Relaxed structures: P63/mmc MoS2(0001) on R-3m B(10-11)

7 cells of MoS2(0001) on 3 of B(10-11), with [41-50] along [2-31-1]; the film is strained by +4.8% and +1.0% in the plane and −1.0% along its normal. The learned potential PET-MAD placed the film on the substrate, for up to three pairs of terminations. DFT then relaxed up to 6 Å on each side of the interface, with the rest of the substrate held and the rest of the film rigid, and the same atoms of each slab alone.

The interface (144 B, 28 Mo and 56 S atoms), relaxed in r2SCAN+rVV10:
228
Lattice="-7.344 -4.4025 0 7.344 -4.4025 0 0 0 51.2" pbc="T T F"
B -2.446 -6.132 6.723
B 2.45 -6.132 6.723
B -4.895 -3.325 6.674
B 0.001 -3.325 6.674
B 4.897 -3.325 6.674
B 0.002 -1.73 6.723
B -0.899 -6.924 7.112
B 0.896 -6.925 7.11
B -3.347 -2.522 7.112
B -1.552 -2.523 7.11
B 1.549 -2.522 7.112
B 3.344 -2.523 7.11
B -3.322 -5.492 8.036
B -1.572 -5.492 8.037
B 1.574 -5.492 8.036
B 3.324 -5.492 8.037
B -5.786 -3.996 7.97
B -4.008 -3.996 7.971
B -0.89 -3.996 7.97
B 0.888 -3.996 7.971
B 4.006 -3.996 7.97
B 5.784 -3.996 7.971
B -0.874 -1.09 8.036
B 0.876 -1.09 8.037
B -1.005 -6.967 8.902
B 1.007 -6.967 8.902
B -3.453 -2.564 8.902
B -1.441 -2.565 8.902
B 1.443 -2.564 8.902
B 3.455 -2.565 8.902
B -4.896 -3.492 9.386
B 0 -3.492 9.386
B 4.896 -3.492 9.386
B -2.448 -6.112 9.473
B 2.448 -6.112 9.473
B 0 -1.71 9.473
B 0.001 -6.441 10.508
B -2.447 -2.038 10.508
B 2.449 -2.038 10.508
B -4.896 -4.636 10.602
B 0 -4.636 10.602
B 4.896 -4.636 10.602
B -3.453 -5.583 11.085
B -1.443 -5.583 11.085
B 1.443 -5.583 11.085
B 3.453 -5.583 11.085
B -1.005 -1.181 11.085
B 1.005 -1.181 11.085
B -0.871 -7.053 11.932
B 0.871 -7.053 11.932
B -3.319 -2.65 11.932
B -1.577 -2.65 11.932
B 1.577 -2.65 11.932
B 3.319 -2.65 11.932
B -5.767 -4.156 12.012
B -4.025 -4.156 12.012
B -0.871 -4.156 12.012
B 0.871 -4.156 12.012
B 4.025 -4.156 12.012
B 5.767 -4.156 12.012
B -3.453 -5.625 12.859
B -1.443 -5.625 12.859
B 1.443 -5.625 12.859
B 3.453 -5.625 12.859
B -1.005 -1.223 12.859
B 1.005 -1.223 12.859
B 0 -6.568 13.361
B -2.448 -2.166 13.361
B 2.448 -2.166 13.361
B -4.896 -4.781 13.452
B 0 -4.781 13.452
B 4.896 -4.781 13.452
B -2.448 -5.066 14.507
B 2.448 -5.066 14.507
B 0 -0.664 14.507
B 0 -7.682 14.599
B -2.448 -3.279 14.599
B 2.448 -3.279 14.599
B -5.901 -4.222 15.101
B -3.891 -4.222 15.101
B -1.005 -4.222 15.101
B 1.005 -4.222 15.101
B 3.891 -4.222 15.101
B 5.901 -4.222 15.101
B -3.319 -5.691 15.947
B -1.577 -5.691 15.947
B 1.577 -5.691 15.947
B 3.319 -5.691 15.947
B -0.871 -1.289 15.947
B 0.871 -1.289 15.947
B -0.871 -7.197 16.027
B 0.871 -7.197 16.027
B -3.319 -2.795 16.027
B -1.577 -2.795 16.027
B 1.577 -2.795 16.027
B 3.319 -2.795 16.027
B -5.901 -4.264 16.874
B -3.891 -4.264 16.874
B -1.005 -4.264 16.874
B 1.005 -4.264 16.874
B 3.891 -4.264 16.874
B 5.901 -4.264 16.874
B -2.444 -5.212 17.36
B 2.451 -5.199 17.384
B -0.008 -0.802 17.373
B -0.005 -7.82 17.471
B -2.447 -3.426 17.472
B 2.452 -3.409 17.468
B -4.909 -3.703 18.497
B 0.017 -3.717 18.525
B -2.438 -6.329 18.582
B 2.459 -6.3 18.64
B 4.886 -3.724 18.556
B -0.021 -1.912 18.611
B -1.024 -7.285 19.105
B 1.02 -7.25 19.098
B -3.466 -2.883 19.084
B -1.427 -2.891 19.093
B 3.465 -2.859 19.09
B 1.429 -2.839 19.088
B -5.797 -4.326 19.93
B -4.055 -4.349 19.912
B -3.316 -5.815 19.97
B -1.552 -5.828 19.988
B -0.822 -4.341 19.977
B 0.919 -4.311 19.992
B -0.919 -1.447 20.046
B 0.836 -1.419 20.032
B 3.356 -5.862 20.093
B 1.604 -5.843 20.107
B 4.005 -4.302 20.058
B 5.74 -4.315 20.063
B -3.334 -2.991 20.829
B 1.561 -2.836 20.842
B 3.332 -2.807 20.843
B -0.904 -7.264 20.867
B 0.895 -7.321 20.854
B -1.547 -2.962 20.853
B -4.943 -3.883 21.339
B -2.439 -6.276 21.403
B 0.115 -3.735 21.383
B -0.106 -2.056 21.44
B 2.552 -6.593 21.477
B 4.822 -3.583 21.455
S -5.11 -5.079 23.014
S -2.118 -5.131 23.005
S 3.086 -6.459 23.328
S 0.922 -4.155 23.27
S -0.72 -1.608 23.251
S 4.402 -3.741 23.362
S 0.076 -7.246 23.454
Mo -3.743 -4.063 24.674
Mo 2.489 -2.839 24.714
Mo 4.798 -5.54 24.837
Mo -6.811 -4.692 24.822
Mo -1.678 -6.717 24.862
Mo 1.378 -5.959 24.905
Mo -0.606 -3.391 24.893
S -5.015 -5.385 26.222
S -2.025 -4.741 26.249
S 3.256 -6.671 26.313
S 1.17 -4.036 26.344
S 4.22 -3.611 26.271
S 0.072 -7.281 26.447
S -0.82 -1.559 26.417
S -1.684 -6.621 29.422
S 1.464 -5.992 29.422
S 4.611 -5.363 29.422
S -3.782 -4.105 29.422
S -0.634 -3.476 29.422
S 2.513 -2.847 29.422
S 0.415 -0.332 29.422
Mo 0.071 -7.257 30.953
Mo 3.218 -6.628 30.953
Mo -5.175 -5.37 30.953
Mo -2.028 -4.742 30.953
Mo 1.12 -4.113 30.953
Mo 4.267 -3.484 30.953
Mo -0.978 -1.597 30.953
S -1.684 -6.62 32.484
S 1.464 -5.991 32.484
S 4.611 -5.362 32.484
S -3.782 -4.105 32.484
S -0.635 -3.476 32.484
S 2.513 -2.847 32.484
S 0.414 -0.331 32.484
S 0.072 -7.258 35.562
S 3.219 -6.629 35.562
S -5.174 -5.371 35.562
S -2.026 -4.742 35.562
S 1.121 -4.113 35.562
S 4.269 -3.484 35.562
S -0.977 -1.598 35.562
Mo -1.683 -6.622 37.093
Mo 1.465 -5.993 37.093
Mo 4.612 -5.364 37.093
Mo -3.781 -4.106 37.093
Mo -0.633 -3.477 37.093
Mo 2.514 -2.848 37.093
Mo 0.416 -0.333 37.093
S 0.071 -7.258 38.625
S 3.219 -6.629 38.625
S -5.175 -5.371 38.625
S -2.027 -4.742 38.625
S 1.12 -4.113 38.625
S 4.268 -3.484 38.625
S -0.978 -1.597 38.625
S -1.677 -6.614 41.672
S 1.47 -5.985 41.672
S 4.617 -5.356 41.672
S -3.776 -4.098 41.672
S -0.628 -3.469 41.672
S 2.519 -2.84 41.672
S 0.421 -0.324 41.672
Mo 0.078 -7.249 43.204
Mo 3.225 -6.62 43.204
Mo -5.168 -5.363 43.204
Mo -2.02 -4.734 43.204
Mo 1.127 -4.105 43.204
Mo 4.274 -3.476 43.204
Mo -0.971 -1.589 43.204
S -1.677 -6.613 44.735
S 1.471 -5.984 44.735
S 4.618 -5.355 44.735
S -3.775 -4.097 44.735
S -0.628 -3.468 44.735
S 2.52 -2.839 44.735
S 0.421 -0.323 44.735

The strained slab of P63/mmc MoS2(0001) alone (28 Mo and 56 S atoms), relaxed in r2SCAN+rVV10:
84
Lattice="-7.344 -4.4025 0 7.344 -4.4025 0 0 0 34.56" pbc="T T F"
S 0.008 -7.349 6.558
S 3.155 -6.72 6.558
S -5.238 -5.462 6.558
S -2.09 -4.833 6.558
S 1.057 -4.205 6.557
S 4.205 -3.576 6.557
S -1.041 -1.689 6.558
Mo -1.746 -6.713 8.084
Mo 1.402 -6.084 8.084
Mo 4.55 -5.455 8.084
Mo -3.844 -4.197 8.084
Mo -0.696 -3.568 8.084
Mo 2.451 -2.939 8.084
Mo 0.353 -0.423 8.084
S 0.008 -7.349 9.61
S 3.156 -6.72 9.61
S -5.237 -5.463 9.61
S -2.09 -4.833 9.61
S 1.058 -4.205 9.61
S 4.205 -3.576 9.61
S -1.041 -1.689 9.61
S -1.743 -6.697 12.679
S 1.405 -6.068 12.679
S 4.552 -5.439 12.679
S -3.841 -4.181 12.679
S -0.694 -3.552 12.679
S 2.454 -2.923 12.679
S 0.355 -0.407 12.679
Mo 0.012 -7.333 14.209
Mo 3.159 -6.704 14.209
Mo -5.234 -5.446 14.209
Mo -2.087 -4.817 14.209
Mo 1.061 -4.188 14.209
Mo 4.208 -3.559 14.209
Mo -1.038 -1.672 14.209
S -1.743 -6.696 15.741
S 1.404 -6.067 15.741
S 4.552 -5.438 15.741
S -3.841 -4.18 15.741
S -0.694 -3.551 15.741
S 2.453 -2.922 15.741
S 0.355 -0.406 15.741
S 0.013 -7.334 18.819
S 3.16 -6.705 18.819
S -5.233 -5.447 18.819
S -2.085 -4.818 18.819
S 1.062 -4.189 18.819
S 4.209 -3.56 18.819
S -1.036 -1.673 18.819
Mo -1.742 -6.697 20.35
Mo 1.406 -6.068 20.35
Mo 4.553 -5.439 20.35
Mo -3.84 -4.182 20.35
Mo -0.693 -3.553 20.35
Mo 2.455 -2.924 20.35
Mo 0.356 -0.408 20.35
S 0.012 -7.333 21.882
S 3.159 -6.704 21.882
S -5.234 -5.446 21.882
S -2.086 -4.817 21.882
S 1.061 -4.189 21.882
S 4.209 -3.56 21.882
S -1.037 -1.673 21.882
S -1.737 -6.689 24.928
S 1.411 -6.06 24.928
S 4.558 -5.431 24.928
S -3.835 -4.173 24.928
S -0.688 -3.544 24.928
S 2.46 -2.916 24.928
S 0.361 -0.4 24.928
Mo 0.019 -7.325 26.461
Mo 3.166 -6.696 26.461
Mo -5.227 -5.438 26.461
Mo -2.08 -4.809 26.461
Mo 1.068 -4.18 26.461
Mo 4.215 -3.551 26.461
Mo -1.031 -1.665 26.461
S -1.736 -6.688 27.991
S 1.411 -6.059 27.991
S 4.559 -5.43 27.991
S -3.834 -4.172 27.991
S -0.687 -3.543 27.991
S 2.461 -2.915 27.991
S 0.362 -0.399 27.991
